Relaxed structures from a DFT study of interstitial H in amorphous In-Ga-Zn oxide (In:Ga:Zn = 2:1:3)

They can include metastable forms and reference structures, such as a clean host or a free molecule. Learned potentials proposed many of the starting structures, and made any amorphous part.

A periodic cell (Ga12HIn24O90Zn36, charge +1), relaxed in r2SCAN:
163
Lattice="12.5641 0 0 0 12.5641 0 0 0 12.5641" pbc="T T T"
In 9.726 1.551 0.083
Zn 5.28 6.796 0.065
Zn 7.926 8.315 0.108
O 8.539 10.141 0.092
O 2.773 2.092 0.314
O 3.841 4.986 0.351
O 0.861 6.913 0.447
O 10.259 5.608 0.512
Zn 4.12 9.773 0.512
In 0.323 8.911 0.718
O 3.943 11.95 0.749
O 0.635 0.338 0.806
O 5.762 2.272 0.814
O 6.574 5.58 0.814
Ga 0.889 2.178 0.882
Zn 2.618 6.373 0.882
O 3.929 7.871 0.967
O 11.501 2.515 1.107
Zn 1.975 11.601 1.102
O 8.635 3.131 1.154
Ga 11.601 12.306 1.486
O 11.638 10.431 1.626
In 5.233 4.15 1.715
O 9.799 0.226 1.8
O 7.092 8.255 1.78
Zn 8.822 11.13 1.812
O 6.935 11.752 1.842
Zn 6.607 1.138 2.079
Ga 10.483 6.09 2.28
O 11.282 7.8 2.299
Zn 6.537 9.903 2.525
O 1.536 8.764 2.659
O 4.572 9.965 2.695
Zn 4.19 11.97 2.667
O 1.133 2.664 2.808
O 2.388 6.025 2.848
Zn 11.76 3.318 2.86
Ga 8.463 3.55 2.989
O 11.922 5.236 3.045
O 8.93 5.543 3.008
In 7.105 6.561 2.999
In 0.57 6.929 3.136
In 3.724 7.849 3.088
Ga 10.892 9.444 3.052
O 2.243 11.815 3.058
O 5.061 6.259 3.153
O 6.728 4.197 3.296
O 9.162 9.924 3.337
O 11.862 0.261 3.429
O 7.869 1.692 3.445
Zn 2.21 4.196 3.444
O 4.076 3.505 3.513
Zn 9.931 1.146 3.556
O 5.298 0.574 3.706
O 10.12 3.083 3.923
In 1.17 0.825 4.144
In 1.588 10.095 4.263
Zn 5.297 4.823 4.525
O 11.917 9.997 4.497
O 6.769 10.516 4.533
Ga 4.539 2.03 4.554
In 7.358 12.546 4.577
Zn 4.816 10.236 4.66
O 7.078 7.808 4.788
O 3.351 8.901 4.947
Ga 8.338 9.179 4.905
O 9.42 12.517 5.013
O 9.871 7.906 5.061
Zn 11.224 11.773 5.066
O 0.326 7.369 5.16
O 2.892 1.544 5.301
O 1.623 4.83 5.397
O 1.35 11.64 5.6
O 0.042 2.241 5.822
O 5.782 2.56 5.812
Zn 10.87 3.236 5.795
O 7.887 5.318 5.765
Zn 11.554 8.583 5.846
Ga 0.142 5.782 6.007
Ga 9.389 6.364 5.952
O 4.978 5.679 6.138
Zn 1.779 2.981 6.212
O 10.918 5.266 6.285
In 7.632 3.414 6.36
O 4.475 11.078 6.396
Zn 3.161 5.527 6.542
O 8.44 10.022 6.594
Zn 3.023 12.5 6.637
O 7.283 0.084 6.684
In 6.522 6.941 6.696
O 9.44 2.537 6.905
Zn 9.395 0.458 7.005
O 11.312 12.305 6.965
In 3.685 9.192 7.163
In 6.537 10.727 7.155
O 1.621 9.292 7.321
Zn 6.069 1.323 7.403
O 8.582 7.295 7.418
In 0.351 11.018 7.538
Zn 12.38 1.344 7.577
O 2.85 3.838 7.579
O 5.711 8.763 7.605
O 11.507 9.32 7.598
O 0.425 6.237 7.818
O 1.57 0.224 7.9
O 3.17 7.077 7.879
O 4.364 0.779 8.032
Ga 1.421 7.714 8.243
In 9.495 9.211 8.176
O 7.02 2.803 8.314
O 12.177 3.685 8.626
In 11.157 5.533 8.816
O 6.32 6.024 8.754
In 3.918 2.558 8.9
Zn 1.413 4.284 8.889
O 9.269 0.719 9.029
O 9.183 4.839 9.028
O 6.374 11.292 9.238
In 9.078 2.764 9.291
O 3.756 10.065 9.258
O 10.372 7.552 9.431
O 12.179 1.089 9.536
Zn 6.48 4.235 9.501
In 4.195 6.138 9.514
In 8.241 6.688 9.455
Zn 4.53 12.057 9.543
O 7.71 8.813 9.665
O 0.151 10.803 9.701
Zn 1.481 0.673 9.79
Zn 11.82 8.999 9.813
O 9.64 10.675 9.815
Zn 8.081 12.047 9.89
O 2.153 2.547 9.952
O 1.14 8.194 10.001
In 5.618 9.271 9.982
Zn 10.968 12.25 9.971
O 4.613 4.116 10.068
O 2.265 5.463 10.25
H 8.232 9.334 10.303
Zn 12.158 2.789 10.405
In 2.025 10.221 10.453
O 2.848 12.247 10.725
O 4.986 1.287 10.833
O 11.755 5.646 10.837
O 4.97 7.469 10.843
O 7.444 3.436 11.022
O 10.266 2.928 11.115
Zn 0.883 6.536 11.112
In 2.784 3.791 11.571
O 8.442 6.804 11.567
Zn 10.53 7.033 11.568
O 7.72 0.538 11.711
Ga 6.496 1.971 11.698
O 11.35 8.821 11.79
Zn 10.247 10.451 11.813
O 5.649 10.081 11.913
O 0.682 3.488 12.05
O 10.79 12.322 12.006
Ga 3.691 0.725 12.085
Zn 11.472 4.258 12.391
Zn 6.907 11.401 12.429
In 8.303 4.806 12.496
O 1.992 9.992 12.535

A periodic cell (Ga12HIn24O90Zn36, charge +1), relaxed in HSE06:
163
Lattice="12.5641 0 0 0 12.5641 0 0 0 12.5641" pbc="T T T"
In 9.756 1.551 0.085
Zn 5.271 6.803 0.08
Zn 7.943 8.319 0.108
O 8.545 10.142 0.092
O 2.755 2.081 0.299
O 3.819 4.96 0.374
O 0.873 6.936 0.448
O 10.242 5.602 0.508
Zn 4.112 9.774 0.514
In 0.324 8.918 0.713
O 3.928 11.961 0.743
O 0.61 0.339 0.816
O 5.775 2.273 0.819
O 6.563 5.569 0.803
Ga 0.878 2.177 0.88
Zn 2.62 6.373 0.907
O 3.924 7.874 0.985
O 11.502 2.522 1.106
O 8.642 3.125 1.143
Zn 1.97 11.615 1.089
O 11.64 10.43 1.636
Ga 11.618 12.303 1.557
In 5.242 4.14 1.705
O 9.822 0.223 1.798
O 7.092 8.248 1.772
Zn 8.834 11.128 1.81
O 6.948 11.742 1.847
Zn 6.609 1.126 2.081
Ga 10.478 6.084 2.27
O 11.274 7.794 2.302
Zn 6.536 9.895 2.532
O 1.519 8.769 2.662
O 4.572 9.971 2.705
Zn 4.181 11.97 2.659
O 1.136 2.66 2.809
Zn 11.763 3.323 2.857
O 2.379 6.04 2.868
Ga 8.459 3.55 2.975
O 11.926 5.243 3.015
O 8.919 5.545 2.985
In 7.106 6.57 2.995
In 0.561 6.936 3.134
In 3.717 7.856 3.095
Ga 10.893 9.433 3.054
O 2.234 11.82 3.053
O 5.069 6.29 3.158
O 6.727 4.202 3.279
O 9.165 9.913 3.339
O 7.865 1.684 3.448
Zn 2.217 4.2 3.447
O 11.871 0.268 3.453
O 4.086 3.511 3.511
Zn 9.909 1.149 3.561
O 5.294 0.573 3.706
O 10.115 3.085 3.91
In 1.182 0.824 4.146
In 1.587 10.105 4.248
Ga 4.551 2.036 4.548
Zn 5.298 4.845 4.506
O 11.919 9.993 4.49
O 6.774 10.515 4.534
In 7.352 12.541 4.582
Zn 4.828 10.221 4.674
O 7.094 7.797 4.792
O 3.342 8.909 4.94
Ga 8.343 9.172 4.911
O 9.411 12.51 5.01
O 9.871 7.904 5.081
Zn 11.22 11.765 5.071
O 0.319 7.355 5.15
O 2.9 1.546 5.29
O 1.629 4.832 5.413
O 1.347 11.634 5.588
O 0.042 2.245 5.83
O 5.805 2.552 5.799
Zn 10.862 3.246 5.792
O 7.896 5.311 5.775
Zn 11.564 8.58 5.84
Ga 0.148 5.783 6.019
Ga 9.392 6.361 5.963
O 4.994 5.678 6.137
Zn 1.784 2.983 6.207
O 10.925 5.268 6.27
In 7.628 3.424 6.374
O 4.477 11.066 6.409
Zn 3.181 5.515 6.566
O 8.428 10.002 6.604
Zn 3.029 12.499 6.63
O 7.268 0.063 6.677
In 6.527 6.939 6.699
O 9.427 2.541 6.892
Zn 9.391 0.467 6.997
O 11.312 12.278 6.967
In 3.685 9.191 7.169
In 6.537 10.713 7.164
O 1.634 9.286 7.328
Zn 6.075 1.324 7.394
O 8.58 7.287 7.425
In 0.356 11.001 7.538
Zn 12.39 1.303 7.55
O 2.852 3.826 7.589
O 5.701 8.756 7.581
O 11.506 9.317 7.597
O 0.413 6.259 7.819
O 1.577 0.196 7.89
O 3.175 7.067 7.9
O 4.37 0.799 8.04
In 9.501 9.2 8.168
O 7.023 2.811 8.312
Ga 1.43 7.713 8.252
O 12.189 3.724 8.645
In 11.165 5.544 8.84
O 6.329 6.031 8.765
In 3.913 2.559 8.916
Zn 1.429 4.289 8.904
O 9.255 0.738 9.021
O 9.198 4.842 9.039
O 6.369 11.281 9.231
In 9.07 2.775 9.299
O 3.759 10.046 9.269
O 10.366 7.555 9.427
O 12.184 1.091 9.507
Zn 6.475 4.236 9.504
In 4.201 6.141 9.532
In 8.246 6.689 9.456
Zn 4.53 12.054 9.534
O 7.696 8.805 9.669
O 0.174 10.8 9.689
Zn 1.483 0.667 9.772
Zn 11.824 9.008 9.818
O 9.623 10.663 9.792
Zn 8.078 12.055 9.89
O 2.16 2.544 9.962
O 1.143 8.2 10
In 5.617 9.27 9.994
Zn 10.941 12.283 9.956
O 4.608 4.123 10.056
O 2.278 5.464 10.271
H 8.235 9.356 10.26
Zn 12.152 2.782 10.387
In 2.028 10.219 10.449
O 2.851 12.242 10.715
O 4.982 1.299 10.841
O 11.758 5.666 10.849
O 4.976 7.468 10.847
O 7.442 3.439 11.028
O 10.267 2.917 11.107
Zn 0.89 6.547 11.116
In 2.767 3.788 11.581
O 8.442 6.797 11.563
Zn 10.525 7.04 11.568
O 7.702 0.529 11.701
Ga 6.498 1.969 11.702
O 11.353 8.832 11.793
Zn 10.242 10.465 11.797
O 5.634 10.089 11.908
O 0.675 3.48 12.045
O 10.756 12.339 11.964
Ga 3.685 0.725 12.07
Zn 11.465 4.261 12.378
Zn 6.907 11.391 12.44
In 8.293 4.806 12.503
O 1.981 9.999 12.525

A periodic cell (Ga12HIn24O90Zn36, net moment 0.9 μB), relaxed in r2SCAN:
163
Lattice="12.5641 0 0 0 12.5641 0 0 0 12.5641" pbc="T T T"
In 9.734 1.572 0.073
O 8.6 10.176 0.158
O 2.803 2.075 0.286
O 3.845 4.989 0.322
O 0.873 6.911 0.419
O 10.28 5.611 0.502
Zn 4.2 9.731 0.455
In 0.321 8.901 0.694
O 4.011 11.879 0.682
O 0.686 0.328 0.812
O 5.764 2.267 0.793
O 6.556 5.611 0.837
Ga 0.914 2.171 0.86
Zn 2.624 6.385 0.864
O 3.985 7.853 0.953
O 11.522 2.511 1.087
O 8.635 3.148 1.141
Zn 2.008 11.559 1.081
Ga 11.614 12.312 1.428
O 11.666 10.437 1.632
In 5.232 4.137 1.691
O 9.819 0.265 1.801
O 7.361 8.312 1.762
Zn 8.858 11.185 1.836
O 6.949 11.765 1.845
H 8.283 8.589 1.896
Zn 6.623 1.157 2.066
Ga 10.509 6.088 2.26
O 11.297 7.806 2.297
O 1.544 8.767 2.65
Zn 6.561 9.941 2.552
Zn 4.227 11.95 2.618
O 4.625 9.936 2.676
O 1.154 2.667 2.778
Zn 11.78 3.319 2.84
O 2.393 6.037 2.832
Ga 8.479 3.553 2.98
O 11.943 5.24 3.042
O 8.95 5.546 2.986
In 7.112 6.519 2.994
O 2.29 11.798 3.033
In 3.717 7.856 3.074
Ga 10.915 9.453 3.055
O 5.076 6.291 3.153
In 0.576 6.944 3.162
O 6.734 4.205 3.273
O 9.144 9.854 3.289
O 11.882 0.262 3.405
O 7.881 1.706 3.433
Zn 2.209 4.207 3.423
O 4.077 3.508 3.482
Zn 9.96 1.153 3.562
O 5.302 0.578 3.674
O 10.138 3.089 3.901
In 1.192 0.823 4.101
In 1.578 10.1 4.26
Ga 4.537 2.029 4.53
Zn 5.293 4.811 4.504
O 11.905 9.995 4.516
O 6.783 10.528 4.546
In 7.36 0.006 4.566
O 7.083 7.825 4.743
Zn 4.816 10.239 4.652
O 3.341 8.914 4.928
Ga 8.359 9.175 4.949
O 9.425 12.485 4.98
O 9.872 7.909 5.066
Zn 11.261 11.802 5.06
O 0.291 7.395 5.18
O 2.891 1.552 5.276
O 1.602 4.85 5.36
O 1.327 11.66 5.573
O 7.873 5.33 5.719
O 0.039 2.255 5.797
O 5.777 2.573 5.784
Zn 10.867 3.24 5.784
Zn 11.514 8.612 5.912
Ga 0.115 5.787 5.994
Ga 9.377 6.373 5.964
O 4.952 5.697 6.093
Zn 1.771 2.996 6.174
O 10.898 5.264 6.271
In 7.63 3.434 6.36
O 4.458 11.091 6.374
Zn 3.135 5.55 6.495
O 8.443 10.008 6.643
Zn 3.001 12.506 6.613
O 7.287 0.1 6.666
In 6.503 6.944 6.66
O 9.431 2.527 6.872
Zn 9.391 0.456 6.995
O 11.311 12.344 6.952
In 3.66 9.206 7.144
In 6.53 10.743 7.122
O 1.586 9.308 7.299
Zn 6.061 1.335 7.38
O 8.543 7.291 7.409
O 2.836 3.86 7.546
O 5.696 8.769 7.543
In 0.313 11.03 7.549
Zn 12.382 1.377 7.569
O 11.419 9.358 7.658
O 0.407 6.228 7.807
O 3.142 7.092 7.83
O 1.556 0.228 7.882
O 4.353 0.775 7.999
Ga 1.396 7.716 8.211
O 7.005 2.802 8.3
In 9.368 9.213 8.354
O 12.154 3.675 8.598
O 6.256 5.979 8.697
In 11.126 5.53 8.807
In 3.897 2.561 8.852
Zn 1.387 4.287 8.855
O 9.248 0.73 9.019
O 9.149 4.828 8.966
O 3.782 10.055 9.249
O 6.376 11.287 9.216
In 9.066 2.766 9.283
In 8.171 6.664 9.44
O 10.365 7.521 9.436
O 12.184 1.095 9.534
Zn 6.455 4.218 9.499
In 4.162 6.116 9.451
Zn 4.533 12.053 9.503
O 0.18 10.814 9.709
Zn 1.481 0.652 9.778
O 7.704 8.714 9.832
Zn 11.817 9.002 9.777
O 9.687 10.75 9.845
O 2.14 2.536 9.918
In 5.671 9.225 9.881
Zn 8.09 12.016 9.883
O 1.137 8.187 9.974
Zn 10.977 12.275 9.973
O 4.587 4.093 10.065
O 2.246 5.45 10.218
Zn 12.163 2.8 10.39
In 2.041 10.193 10.438
O 2.857 12.23 10.705
O 5.007 1.254 10.81
O 11.747 5.628 10.823
O 4.892 7.464 10.791
O 7.436 3.443 11.019
O 10.271 2.934 11.099
Zn 0.868 6.532 11.084
In 2.793 3.781 11.534
Zn 10.486 7.035 11.536
O 8.416 6.754 11.55
O 7.735 0.539 11.711
Ga 6.502 1.963 11.675
O 11.361 8.817 11.762
Zn 10.256 10.451 11.795
Zn 7.729 8.615 11.941
O 0.702 3.484 12.038
O 5.885 9.868 11.952
O 10.834 12.336 12.038
Ga 3.71 0.7 12.057
Zn 11.485 4.263 12.373
Zn 6.966 11.403 12.429
In 8.294 4.837 12.501
Zn 5.237 6.708 12.52
O 2.026 9.956 12.521

A periodic cell (Ga12HIn24O90Zn36, net moment 1 μB), relaxed in HSE06:
163
Lattice="12.5641 0 0 0 12.5641 0 0 0 12.5641" pbc="T T T"
In 9.748 1.579 0.078
O 8.604 10.169 0.156
O 2.794 2.067 0.269
O 3.832 4.969 0.339
O 0.887 6.931 0.417
O 10.26 5.608 0.498
Zn 4.204 9.732 0.454
In 0.323 8.904 0.69
O 3.998 11.882 0.676
O 0.677 0.332 0.815
O 5.781 2.27 0.801
O 6.549 5.605 0.833
Ga 0.908 2.172 0.857
Zn 2.625 6.383 0.89
O 3.978 7.859 0.967
O 11.523 2.514 1.083
O 8.641 3.152 1.133
Zn 2.003 11.564 1.072
Ga 11.616 12.312 1.436
O 11.666 10.435 1.629
In 5.246 4.129 1.682
O 9.826 0.263 1.795
O 7.362 8.312 1.786
Zn 8.865 11.18 1.836
O 6.957 11.755 1.847
H 8.28 8.593 1.907
Zn 6.624 1.145 2.074
Ga 10.506 6.088 2.249
O 11.293 7.802 2.303
Zn 6.563 9.94 2.572
Zn 4.222 11.949 2.61
O 1.53 8.769 2.655
O 4.627 9.94 2.69
O 1.158 2.664 2.774
Zn 11.783 3.323 2.833
O 2.387 6.054 2.851
Ga 8.476 3.555 2.97
O 11.95 5.246 3.005
O 8.944 5.552 2.972
In 7.117 6.526 3.002
O 2.285 11.798 3.027
In 3.712 7.866 3.079
Ga 10.919 9.449 3.05
O 5.087 6.327 3.158
In 0.569 6.949 3.167
O 6.736 4.215 3.261
O 9.152 9.849 3.296
O 11.888 0.267 3.406
O 7.876 1.703 3.439
Zn 2.215 4.211 3.419
O 4.088 3.514 3.478
Zn 9.949 1.153 3.558
O 5.297 0.578 3.673
O 10.135 3.091 3.886
In 1.2 0.814 4.085
In 1.579 10.106 4.248
Ga 4.544 2.034 4.525
Zn 5.287 4.836 4.485
O 11.908 9.992 4.508
In 7.362 0.009 4.577
O 6.79 10.534 4.556
Zn 4.826 10.226 4.668
O 7.094 7.817 4.757
O 3.333 8.922 4.924
Ga 8.365 9.168 4.959
O 9.422 12.488 4.977
O 9.867 7.907 5.086
Zn 11.262 11.802 5.052
O 0.283 7.384 5.174
O 2.89 1.554 5.257
O 1.601 4.854 5.369
O 1.323 11.657 5.555
O 7.878 5.322 5.731
O 0.027 2.26 5.81
O 5.792 2.562 5.775
Zn 10.853 3.251 5.78
Zn 11.517 8.613 5.906
Ga 0.116 5.789 6.007
Ga 9.375 6.37 5.977
O 4.961 5.694 6.093
Zn 1.765 2.997 6.157
O 10.901 5.268 6.26
In 7.621 3.44 6.369
O 4.46 11.08 6.389
Zn 3.146 5.541 6.511
Zn 3.003 12.506 6.601
O 7.276 0.083 6.664
In 6.503 6.94 6.665
O 8.432 9.99 6.657
O 9.414 2.532 6.858
O 11.313 12.313 6.949
Zn 9.394 0.466 6.989
In 6.532 10.732 7.128
In 3.66 9.206 7.151
O 1.598 9.303 7.306
Zn 6.068 1.334 7.377
O 8.536 7.281 7.417
Zn 12.39 1.334 7.545
O 2.822 3.85 7.547
O 5.686 8.764 7.532
In 0.316 11.012 7.549
O 11.42 9.352 7.66
O 0.395 6.247 7.809
O 3.146 7.083 7.848
O 1.561 0.199 7.871
O 4.357 0.797 8.007
Ga 1.405 7.715 8.217
O 7.009 2.807 8.297
In 9.373 9.207 8.355
O 12.158 3.714 8.624
O 6.26 5.978 8.707
In 3.877 2.567 8.849
In 11.13 5.541 8.833
Zn 1.395 4.3 8.866
O 9.243 0.749 9.016
O 9.162 4.83 8.984
O 6.377 11.278 9.208
In 9.059 2.776 9.288
O 3.786 10.04 9.26
In 8.169 6.662 9.436
O 10.358 7.525 9.433
O 12.189 1.093 9.511
Zn 6.445 4.209 9.503
In 4.168 6.118 9.464
Zn 4.538 12.055 9.497
O 0.202 10.811 9.698
Zn 1.485 0.645 9.76
O 7.696 8.708 9.82
Zn 11.824 9.008 9.781
O 9.688 10.75 9.834
O 2.142 2.533 9.925
In 5.67 9.219 9.881
Zn 8.092 12.024 9.876
O 4.575 4.092 10.049
O 1.141 8.192 9.971
Zn 10.963 12.296 9.972
O 2.258 5.452 10.235
Zn 12.16 2.79 10.377
In 2.046 10.192 10.434
O 2.86 12.225 10.696
O 5.014 1.249 10.826
O 11.748 5.649 10.836
O 4.907 7.457 10.791
O 7.431 3.444 11.027
O 10.272 2.918 11.094
Zn 0.875 6.541 11.087
In 2.783 3.777 11.539
O 8.41 6.747 11.539
Zn 10.479 7.042 11.537
O 7.733 0.534 11.709
Ga 6.508 1.958 11.683
O 11.364 8.824 11.765
Zn 10.255 10.459 11.789
Zn 7.736 8.621 11.918
O 5.883 9.865 11.941
Ga 3.705 0.697 12.045
O 0.699 3.479 12.036
O 10.827 12.346 12.034
Zn 11.476 4.266 12.362
Zn 6.97 11.395 12.44
In 8.282 4.842 12.505
Zn 5.22 6.709 12.534
O 2.011 9.961 12.509

A periodic cell (Ga12HIn24O90Zn36, charge -1), relaxed in r2SCAN:
163
Lattice="12.5641 0 0 0 12.5641 0 0 0 12.5641" pbc="T T T"
In 9.699 1.558 0.065
Zn 5.527 7.161 0.209
O 8.538 10.161 0.156
O 2.751 2.055 0.289
Zn 8.303 8.245 0.335
O 3.736 4.892 0.41
O 0.897 6.915 0.407
O 10.291 5.544 0.458
Zn 4.069 9.837 0.474
In 0.299 8.888 0.709
O 0.622 0.346 0.794
O 5.747 2.264 0.788
O 6.585 5.592 0.787
Zn 2.665 6.397 0.846
O 3.88 11.959 0.788
Ga 0.88 2.175 0.882
O 3.884 7.94 0.941
O 11.489 2.497 1.099
O 8.606 3.124 1.132
Zn 1.922 11.585 1.125
Ga 11.569 12.325 1.427
O 6.745 8.267 1.544
H 9.216 7.551 1.552
O 11.667 10.467 1.619
In 5.231 4.172 1.653
O 9.778 0.254 1.8
Zn 8.812 11.162 1.84
O 6.921 11.774 1.843
Zn 6.595 1.171 2.081
Ga 10.358 6.284 2.165
O 11.447 7.885 2.29
Zn 6.465 9.921 2.461
O 1.572 8.768 2.68
O 4.518 10.009 2.722
Zn 4.137 11.998 2.701
O 1.099 2.706 2.791
Zn 11.714 3.441 2.787
O 2.386 6.042 2.838
In 7.128 6.6 2.868
Ga 8.456 3.578 2.972
O 11.796 5.34 2.974
O 8.912 5.504 3.011
Ga 10.925 9.482 3.039
O 5.072 6.314 3.09
In 3.697 7.887 3.069
O 2.196 11.839 3.074
O 6.687 4.168 3.243
In 0.568 6.918 3.164
O 9.174 9.911 3.31
O 11.844 0.264 3.42
Zn 2.219 4.21 3.403
O 7.861 1.706 3.451
O 4.064 3.52 3.498
Zn 9.943 1.165 3.55
O 5.283 0.598 3.693
O 10.123 3.087 3.902
In 1.129 0.855 4.149
In 1.582 10.098 4.277
Zn 5.299 4.876 4.442
Ga 4.527 2.056 4.543
O 11.909 10.009 4.52
O 6.77 10.499 4.484
In 7.355 12.531 4.54
O 7.128 7.787 4.684
Zn 4.818 10.23 4.677
Ga 8.368 9.16 4.88
O 9.897 7.875 4.993
O 3.343 8.904 4.963
O 9.415 12.516 4.992
Zn 11.22 11.785 5.064
O 0.318 7.391 5.192
O 2.878 1.552 5.286
O 1.627 4.848 5.388
O 1.337 11.64 5.613
O 7.88 5.279 5.708
O 0.047 2.252 5.802
O 5.752 2.537 5.826
Zn 10.862 3.235 5.763
Ga 9.386 6.337 5.883
Zn 11.509 8.592 5.876
Ga 0.149 5.791 6.015
O 4.974 5.704 6.061
Zn 1.784 3.001 6.191
In 7.6 3.394 6.339
O 10.926 5.258 6.274
O 4.469 11.107 6.388
O 7.281 0.07 6.643
Zn 3.188 5.535 6.565
In 6.542 6.931 6.633
O 8.476 10.002 6.559
Zn 3.017 12.507 6.635
O 9.424 2.544 6.87
Zn 9.387 0.468 6.99
O 11.314 12.348 6.953
In 6.566 10.696 7.12
In 3.687 9.2 7.17
O 8.595 7.24 7.346
O 1.615 9.289 7.341
Zn 6.058 1.275 7.397
O 5.711 8.754 7.404
In 0.327 11.023 7.536
Zn 12.384 1.374 7.579
O 2.854 3.841 7.568
O 11.438 9.363 7.612
O 0.444 6.216 7.827
O 1.557 0.244 7.887
O 3.194 7.067 7.916
O 4.352 0.769 8.053
Ga 1.443 7.696 8.248
O 6.987 2.786 8.295
In 9.398 9.214 8.278
O 12.177 3.673 8.582
O 6.26 5.992 8.703
In 11.113 5.524 8.773
In 3.928 2.564 8.891
Zn 1.409 4.307 8.875
O 9.248 0.743 9.001
O 9.134 4.845 9.018
O 6.415 11.323 9.176
In 9.044 2.773 9.283
O 3.83 10.012 9.256
In 8.164 6.735 9.436
O 10.403 7.524 9.396
O 12.194 1.094 9.546
Zn 6.472 4.233 9.483
O 7.716 8.768 9.529
In 4.23 6.176 9.605
Zn 4.573 12.019 9.566
O 0.2 10.799 9.692
Zn 1.497 0.661 9.781
Zn 11.82 9.004 9.781
O 9.722 10.755 9.81
O 2.15 2.545 9.924
Zn 8.12 12.011 9.878
O 1.148 8.188 9.997
In 5.783 9.282 9.999
Zn 11.002 12.265 9.982
O 4.612 4.106 10.091
O 2.282 5.462 10.248
Zn 12.141 2.809 10.378
In 2.071 10.189 10.429
O 2.857 12.222 10.705
O 4.984 1.257 10.833
O 11.779 5.604 10.778
O 5.075 7.505 10.899
O 7.434 3.41 10.996
O 10.255 2.919 11.091
Zn 0.876 6.525 11.093
O 8.464 6.749 11.531
Zn 10.518 6.992 11.49
In 2.774 3.764 11.558
O 7.738 0.533 11.702
Ga 6.495 1.947 11.684
O 11.33 8.806 11.762
O 5.495 10.31 11.802
Zn 10.187 10.427 11.763
O 0.675 3.462 12.029
O 10.78 12.318 12.026
Ga 3.684 0.692 12.079
Zn 11.499 4.244 12.387
Zn 6.927 11.373 12.425
In 8.315 4.804 12.453
O 1.948 10.006 12.519

A periodic cell (Ga12HIn24O90Zn36, charge -1), relaxed in HSE06:
163
Lattice="12.5641 0 0 0 12.5641 0 0 0 12.5641" pbc="T T T"
In 9.711 1.565 0.068
Zn 5.524 7.17 0.221
O 8.549 10.165 0.158
O 2.737 2.044 0.269
Zn 8.306 8.251 0.342
O 3.711 4.858 0.439
O 10.27 5.538 0.448
O 0.916 6.936 0.403
Zn 4.058 9.839 0.477
In 0.299 8.888 0.704
O 0.608 0.352 0.8
O 5.761 2.263 0.794
O 6.569 5.585 0.784
O 3.867 11.961 0.781
Ga 0.87 2.178 0.878
Zn 2.673 6.394 0.87
O 3.883 7.944 0.96
O 11.486 2.506 1.092
O 8.606 3.124 1.12
Zn 1.914 11.595 1.118
Ga 11.569 12.324 1.439
O 6.753 8.263 1.55
In 5.239 4.157 1.643
H 9.23 7.561 1.558
O 11.671 10.467 1.618
O 9.787 0.257 1.794
Zn 8.822 11.162 1.845
O 6.93 11.763 1.849
Zn 6.594 1.157 2.088
Ga 10.36 6.277 2.151
O 11.449 7.882 2.286
Zn 6.464 9.917 2.479
O 1.565 8.772 2.688
O 4.521 10.012 2.741
Zn 4.132 11.994 2.695
O 1.1 2.705 2.786
Zn 11.711 3.445 2.782
O 11.802 5.347 2.947
O 2.375 6.057 2.856
In 7.126 6.606 2.869
Ga 8.45 3.579 2.958
O 8.898 5.506 2.976
Ga 10.93 9.476 3.035
O 5.075 6.35 3.106
In 3.686 7.899 3.076
O 2.191 11.845 3.072
O 6.683 4.169 3.227
In 0.56 6.927 3.17
O 9.184 9.906 3.317
O 11.848 0.27 3.425
Zn 2.226 4.213 3.395
Zn 9.93 1.167 3.55
O 7.857 1.698 3.455
O 4.07 3.522 3.499
O 5.278 0.597 3.693
O 10.116 3.091 3.889
In 1.131 0.852 4.141
In 1.582 10.109 4.265
Zn 5.292 4.894 4.424
Ga 4.535 2.058 4.54
O 11.912 10.004 4.512
O 6.78 10.505 4.491
In 7.353 12.533 4.554
O 7.146 7.78 4.683
Zn 4.834 10.211 4.699
Ga 8.378 9.153 4.888
O 9.898 7.873 5.014
O 3.33 8.915 4.96
O 9.408 12.516 4.991
Zn 11.218 11.782 5.058
O 0.31 7.379 5.189
O 2.878 1.554 5.271
O 1.629 4.853 5.401
O 1.327 11.636 5.601
O 7.895 5.27 5.708
O 0.043 2.253 5.809
O 5.775 2.525 5.812
Zn 10.851 3.245 5.759
Ga 9.389 6.335 5.897
Zn 11.516 8.595 5.874
Ga 0.153 5.793 6.029
O 4.996 5.683 6.071
Zn 1.783 3.006 6.177
In 7.596 3.406 6.35
O 10.932 5.261 6.267
O 4.467 11.102 6.403
O 7.269 0.048 6.645
Zn 3.208 5.525 6.582
In 6.546 6.928 6.626
O 8.47 9.985 6.572
Zn 3.02 12.507 6.623
O 9.411 2.546 6.858
Zn 9.389 0.476 6.984
O 11.314 12.318 6.951
In 6.569 10.68 7.13
In 3.688 9.204 7.175
O 5.7 8.751 7.337
Zn 6.066 1.279 7.391
O 8.583 7.227 7.35
O 1.629 9.285 7.351
In 0.331 11.006 7.535
Zn 12.395 1.329 7.552
O 2.847 3.832 7.573
O 11.436 9.358 7.619
O 0.436 6.236 7.832
O 1.564 0.217 7.876
O 3.201 7.058 7.931
O 4.359 0.794 8.059
O 6.994 2.795 8.292
Ga 1.456 7.695 8.255
In 9.395 9.208 8.282
O 12.183 3.712 8.604
O 6.263 5.994 8.717
In 11.117 5.534 8.798
In 3.911 2.57 8.897
Zn 1.418 4.321 8.884
O 9.241 0.762 8.999
O 9.146 4.847 9.029
O 6.412 11.312 9.174
In 9.039 2.784 9.289
O 3.839 9.992 9.267
In 8.161 6.735 9.433
O 10.389 7.526 9.393
O 12.198 1.09 9.518
Zn 6.464 4.227 9.487
O 7.689 8.761 9.498
In 4.239 6.176 9.616
Zn 4.576 12.024 9.555
O 0.226 10.797 9.68
Zn 1.499 0.651 9.764
Zn 11.827 9.011 9.78
O 9.716 10.755 9.8
O 2.151 2.542 9.932
Zn 8.117 12.022 9.872
O 1.155 8.193 9.994
In 5.783 9.284 10.028
Zn 10.978 12.292 9.977
O 4.603 4.105 10.079
O 2.297 5.463 10.265
Zn 12.145 2.796 10.362
In 2.077 10.185 10.426
O 2.863 12.214 10.695
O 4.99 1.254 10.847
O 11.78 5.627 10.789
O 5.071 7.505 10.902
O 7.432 3.415 11.005
O 10.261 2.899 11.08
Zn 0.884 6.534 11.095
O 8.452 6.749 11.524
Zn 10.507 6.999 11.488
In 2.759 3.76 11.565
O 7.735 0.531 11.699
Ga 6.5 1.945 11.69
O 11.336 8.813 11.759
O 5.505 10.298 11.819
Zn 10.19 10.437 11.755
O 0.668 3.458 12.024
O 10.773 12.332 12.018
Ga 3.679 0.688 12.068
Zn 11.482 4.241 12.365
Zn 6.935 11.37 12.438
In 8.298 4.815 12.463
O 1.939 10.009 12.51
